Relaxed structures from a DFT study of HfCp(NMe2)3 adsorbed on bare Ru(0001)

They can include metastable forms and reference structures, such as a clean host or a free molecule. Learned potentials proposed many of the starting structures, and made any amorphous part.

A slab (C11H23HfN3Ru64), relaxed in r2SCAN+rVV10 with the first 32 atoms held:
102
Lattice="10.788 0 0 -5.394 9.3427 0 0 0 30" pbc="T T F"
Ru 0 1.557 5
Ru 2.697 1.557 5
Ru 5.394 1.557 5
Ru 8.091 1.557 5
Ru -1.349 3.893 5
Ru 1.349 3.893 5
Ru 4.045 3.893 5
Ru 6.743 3.893 5
Ru -2.697 6.229 5
Ru 0 6.229 5
Ru 2.697 6.229 5
Ru 5.394 6.229 5
Ru -4.045 8.564 5
Ru -1.349 8.564 5
Ru 1.349 8.564 5
Ru 4.045 8.564 5
Ru 1.349 0.779 7.126
Ru 4.045 0.779 7.126
Ru 6.743 0.779 7.126
Ru 9.44 0.779 7.126
Ru 0 3.114 7.126
Ru 2.697 3.114 7.126
Ru 5.394 3.114 7.126
Ru 8.091 3.114 7.126
Ru -1.349 5.45 7.126
Ru 1.349 5.45 7.126
Ru 4.045 5.45 7.126
Ru 6.743 5.45 7.126
Ru -2.697 7.786 7.126
Ru 0 7.786 7.126
Ru 2.697 7.786 7.126
Ru 5.394 7.786 7.126
Ru 0.018 1.534 9.246
Ru 2.7 1.534 9.249
Ru 5.404 1.552 9.239
Ru 8.099 1.553 9.239
Ru -1.34 3.889 9.248
Ru 1.357 3.892 9.235
Ru 4.051 3.889 9.249
Ru 6.752 3.886 9.238
Ru -2.703 6.241 9.248
Ru 0.015 6.221 9.234
Ru 2.702 6.223 9.236
Ru 5.416 6.239 9.25
Ru -1.36 8.563 9.249
Ru 1.356 8.558 9.249
Ru 4.074 8.56 9.248
Ru -4.039 8.56 9.304
Ru 4.082 0.797 11.275
Ru 6.747 0.802 11.276
Ru 9.419 0.787 11.269
Ru -0.003 3.122 11.273
Ru 2.714 3.128 11.276
Ru 5.418 3.1 11.277
Ru 8.069 3.096 11.273
Ru -1.339 5.438 11.272
Ru 1.356 5.449 11.277
Ru 4.042 5.43 11.277
Ru 6.742 5.41 11.272
Ru 0.02 7.785 11.273
Ru 2.686 7.785 11.275
Ru 1.357 0.852 11.462
Ru 5.334 7.744 11.476
Ru -2.629 7.75 11.451
H 0.129 3.116 13.345
H -1.279 5.563 13.344
H 3.983 5.582 13.43
H -0.081 7.644 13.428
H 2.776 7.674 13.405
H 2.525 3.113 13.454
N 1.321 1.359 13.601
N -2.202 7.476 13.591
N 4.893 7.502 13.625
H -0.79 1.625 13.727
H -3.03 5.519 13.728
H -0.926 9.163 13.819
H 3.609 9.192 13.833
H 3.418 1.626 13.851
C 0.142 2.154 13.927
H 5.711 5.548 13.864
C -2.105 6.06 13.925
C 2.478 2.15 14.02
C 4.784 6.098 14.017
C -0.938 8.088 13.995
C 3.62 8.116 13.996
Hf -4.04 8.565 13.993
H 0.148 2.493 14.972
H -1.807 5.9 14.97
H 3.364 7.896 15.042
H 2.401 2.438 15.079
H 4.466 6.006 15.066
H -0.712 7.887 15.052
C 1.155 0.412 16.344
H 3.382 0.461 16.273
C -3.034 7.828 16.339
C -2.929 9.233 16.288
H 0.894 1.456 16.39
H 6.005 6.477 16.432
H -2.21 7.137 16.378
C 6.395 7.479 16.364
C 5.642 8.684 16.371
H 4.571 8.773 16.448

A slab (C11H23HfN3Ru64), relaxed in r2SCAN+rVV10 with the first 32 atoms held:
102
Lattice="10.788 0 0 -5.394 9.3427 0 0 0 30" pbc="T T F"
Ru 0 1.557 5
Ru 2.697 1.557 5
Ru 5.394 1.557 5
Ru 8.091 1.557 5
Ru -1.349 3.893 5
Ru 1.349 3.893 5
Ru 4.045 3.893 5
Ru 6.743 3.893 5
Ru -2.697 6.229 5
Ru 0 6.229 5
Ru 2.697 6.229 5
Ru 5.394 6.229 5
Ru -4.045 8.564 5
Ru -1.349 8.564 5
Ru 1.349 8.564 5
Ru 4.045 8.564 5
Ru 1.349 0.779 7.126
Ru 4.045 0.779 7.126
Ru 6.743 0.779 7.126
Ru 9.44 0.779 7.126
Ru 0 3.114 7.126
Ru 2.697 3.114 7.126
Ru 5.394 3.114 7.126
Ru 8.091 3.114 7.126
Ru -1.349 5.45 7.126
Ru 1.349 5.45 7.126
Ru 4.045 5.45 7.126
Ru 6.743 5.45 7.126
Ru -2.697 7.786 7.126
Ru 0 7.786 7.126
Ru 2.697 7.786 7.126
Ru 5.394 7.786 7.126
Ru 0.02 1.542 9.234
Ru 5.39 1.542 9.236
Ru -1.346 3.888 9.248
Ru 1.367 3.886 9.244
Ru 4.042 3.886 9.242
Ru 6.757 3.888 9.247
Ru -2.69 6.228 9.247
Ru 0.01 6.229 9.23
Ru 2.704 6.224 9.238
Ru 5.402 6.231 9.229
Ru 1.348 8.557 9.237
Ru 4.061 8.557 9.238
Ru 2.706 1.535 9.279
Ru 8.099 1.552 9.255
Ru -4.027 8.576 9.273
Ru -1.353 8.576 9.272
Ru 6.762 0.76 11.279
Ru 9.427 0.759 11.279
Ru -0.003 3.141 11.281
Ru 5.406 3.145 11.282
Ru 8.097 3.142 11.273
Ru 2.703 3.16 11.278
Ru -1.327 5.423 11.267
Ru 6.725 5.421 11.27
Ru 1.359 5.472 11.284
Ru 4.045 5.471 11.282
Ru 0.033 7.753 11.275
Ru 2.696 7.756 11.273
Ru 5.368 7.751 11.277
Ru -2.695 7.76 11.38
Ru 1.308 0.801 11.476
Ru 4.098 0.802 11.483
H -2.705 6.394 12.867
H 9.436 1.022 13.342
H 6.758 1.056 13.343
H -0.19 3.018 13.255
H 5.577 3.042 13.263
N 0.765 1.123 13.619
N 4.642 1.136 13.626
H 1.568 3.093 13.722
H 3.819 3.1 13.726
C -2.685 7.107 13.749
H 0.583 8.828 13.743
H 4.843 8.799 13.725
C 10.261 0.524 13.927
C 5.941 0.554 13.935
C 0.636 2.553 13.877
C 4.756 2.568 13.883
Hf 2.707 0.221 14.058
H -0.511 7.184 14.185
H 5.948 7.191 14.281
C -1.521 7.353 14.531
C -3.816 7.356 14.581
H 0.279 2.758 14.894
H 5.106 2.776 14.901
H 6.239 0.745 14.978
H 9.963 0.701 14.973
N 2.695 1.385 15.838
C -3.35 7.796 15.827
C -1.929 7.797 15.795
H 0.612 1.258 16.187
H 4.779 1.271 16.192
H -1.282 8.101 16.605
C 1.534 1.538 16.69
C 3.853 1.537 16.696
H -3.961 8.101 16.664
H 1.424 2.574 17.05
H 3.953 2.569 17.068
H 1.609 0.905 17.592
H 3.78 0.892 17.59

A slab (C11H23HfN3Ru64), relaxed in rev-vdW-DF2 with the first 32 atoms held:
102
Lattice="10.8452 0 0 -5.4226 9.3922 0 0 0 30.159" pbc="T T F"
Ru 0 1.565 5.027
Ru 2.711 1.565 5.027
Ru 5.423 1.565 5.027
Ru 8.134 1.565 5.027
Ru -1.356 3.914 5.027
Ru 1.356 3.914 5.027
Ru 4.066 3.914 5.027
Ru 6.779 3.914 5.027
Ru -2.711 6.262 5.027
Ru 0 6.262 5.027
Ru 2.711 6.262 5.027
Ru 5.423 6.262 5.027
Ru -4.066 8.609 5.027
Ru -1.356 8.609 5.027
Ru 1.356 8.609 5.027
Ru 4.066 8.609 5.027
Ru 1.356 0.783 7.164
Ru 4.066 0.783 7.164
Ru 6.779 0.783 7.164
Ru 9.49 0.783 7.164
Ru 0 3.131 7.164
Ru 2.711 3.131 7.164
Ru 5.423 3.131 7.164
Ru 8.134 3.131 7.164
Ru -1.356 5.479 7.164
Ru 1.356 5.479 7.164
Ru 4.066 5.479 7.164
Ru 6.779 5.479 7.164
Ru -2.711 7.827 7.164
Ru 0 7.827 7.164
Ru 2.711 7.827 7.164
Ru 5.423 7.827 7.164
Ru 0.016 1.543 9.295
Ru 2.712 1.542 9.297
Ru 5.429 1.561 9.286
Ru 8.143 1.561 9.287
Ru -1.349 3.91 9.294
Ru 1.363 3.913 9.281
Ru 4.072 3.91 9.294
Ru 6.786 3.908 9.284
Ru -2.719 6.276 9.298
Ru 0.013 6.255 9.28
Ru 2.715 6.257 9.281
Ru 5.444 6.275 9.299
Ru -1.369 8.609 9.299
Ru 1.362 8.604 9.295
Ru 4.094 8.606 9.298
Ru -4.062 8.606 9.355
Ru 4.103 0.798 11.338
Ru 6.782 0.801 11.338
Ru 9.466 0.791 11.334
Ru -0.006 3.143 11.33
Ru 2.727 3.146 11.333
Ru 5.445 3.118 11.336
Ru 8.115 3.115 11.334
Ru 6.778 5.441 11.334
Ru -1.344 5.465 11.33
Ru 1.36 5.48 11.339
Ru 4.061 5.46 11.334
Ru 0.024 7.825 11.332
Ru 2.694 7.826 11.333
Ru 1.361 0.855 11.524
Ru -2.644 7.794 11.529
Ru 5.361 7.79 11.543
H 0.136 3.123 13.434
H -1.3 5.589 13.414
H 2.559 3.124 13.479
H 4.021 5.597 13.455
H -0.093 7.683 13.535
H 2.806 7.7 13.527
N 1.346 1.365 13.673
N -2.222 7.511 13.685
N 4.933 7.523 13.703
H -0.773 1.618 13.827
H -3.056 5.543 13.825
H 3.458 1.622 13.882
H 5.764 5.557 13.893
H -0.941 9.205 13.944
C 0.163 2.157 14.022
C -2.122 6.087 14.014
H 3.65 9.22 13.955
C 2.517 2.158 14.061
C 4.829 6.106 14.06
C -0.955 8.12 14.11
C 3.663 8.135 14.113
Hf -4.062 8.612 14.082
H 0.182 2.49 15.078
H 2.466 2.472 15.123
H -1.806 5.925 15.063
H 4.501 5.975 15.11
H -0.744 7.9 15.176
H 3.438 7.906 15.174
H 3.504 0.23 16.391
C 1.287 0.494 16.433
C -3.22 7.795 16.442
C 5.65 8.957 16.444
C -2.912 9.18 16.392
H 1.181 1.572 16.475
H 5.686 6.713 16.542
H -2.503 6.984 16.502
C 6.223 7.653 16.462
H 4.593 9.202 16.498

A slab (C11H23HfN3Ru64), relaxed in vdW-DF2 with the first 32 atoms held:
102
Lattice="11.1785 0 0 -5.5893 9.6809 0 0 0 31.086" pbc="T T F"
Ru 0 1.613 5.181
Ru 2.795 1.613 5.181
Ru 5.589 1.613 5.181
Ru 8.384 1.613 5.181
Ru -1.398 4.034 5.181
Ru 1.398 4.034 5.181
Ru 4.191 4.034 5.181
Ru 6.987 4.034 5.181
Ru -2.795 6.455 5.181
Ru 0 6.455 5.181
Ru 2.795 6.455 5.181
Ru 5.589 6.455 5.181
Ru -4.191 8.874 5.181
Ru -1.398 8.874 5.181
Ru 1.398 8.874 5.181
Ru 4.191 8.874 5.181
Ru 1.398 0.807 7.384
Ru 4.191 0.807 7.384
Ru 6.987 0.807 7.384
Ru 9.782 0.807 7.384
Ru 0 3.227 7.384
Ru 2.795 3.227 7.384
Ru 5.589 3.227 7.384
Ru 8.384 3.227 7.384
Ru -1.398 5.647 7.384
Ru 1.398 5.647 7.384
Ru 4.191 5.647 7.384
Ru 6.987 5.647 7.384
Ru -2.795 8.068 7.384
Ru 0 8.068 7.384
Ru 2.795 8.068 7.384
Ru 5.589 8.068 7.384
Ru 0.022 1.588 9.587
Ru 2.788 1.586 9.589
Ru 5.597 1.61 9.569
Ru 8.391 1.609 9.57
Ru -1.39 4.031 9.575
Ru 1.403 4.029 9.557
Ru 4.198 4.031 9.573
Ru 6.993 4.03 9.57
Ru 0.008 6.449 9.555
Ru -2.802 6.474 9.589
Ru 2.801 6.451 9.556
Ru 5.61 6.472 9.588
Ru -1.42 8.871 9.588
Ru 1.403 8.871 9.572
Ru 4.226 8.869 9.585
Ru -4.186 8.872 9.664
Ru 4.224 0.827 11.678
Ru 6.991 0.824 11.68
Ru 9.76 0.824 11.676
Ru 5.606 3.218 11.682
Ru 8.374 3.217 11.683
Ru -0.006 3.25 11.667
Ru 2.808 3.25 11.667
Ru -1.375 5.626 11.665
Ru 1.399 5.645 11.677
Ru 4.178 5.622 11.665
Ru 6.99 5.609 11.682
Ru 0.027 8.057 11.661
Ru 2.772 8.061 11.662
Ru 1.399 0.883 11.948
Ru -2.73 8.025 11.926
Ru 5.527 8.025 11.922
H -0.185 8.04 14.016
H 2.986 8.021 14.033
H 0.166 3.1 14.119
H 2.654 3.093 14.066
H -1.403 5.879 14.128
H 4.217 5.865 14.087
N -2.306 7.819 14.234
N 5.112 7.808 14.223
N 1.408 1.359 14.258
H -1.036 9.54 14.401
H 3.839 9.526 14.395
H -0.709 1.618 14.51
H 3.529 1.616 14.481
H 5.945 5.846 14.453
H -3.129 5.855 14.494
C 5.016 6.38 14.645
C -1.017 8.471 14.6
C 3.825 8.459 14.604
Hf -4.19 8.877 14.649
C 0.22 2.156 14.685
C 2.603 2.16 14.652
C -2.204 6.397 14.678
H 0.294 2.421 15.747
H 2.546 2.455 15.707
H -1.956 6.338 15.746
H 4.767 6.296 15.71
H -0.769 8.306 15.656
H 3.594 8.305 15.664
C 0.564 0.015 17.12
C 1.988 0.133 17.129
H 7.132 6.5 17.091
C -4.133 7.576 17.081
C 5.838 8.317 17.121
C -3.059 8.508 17.12
H -0.147 0.823 17.182
H 2.553 1.046 17.208
H 4.847 7.901 17.17
H -2.013 8.263 17.181
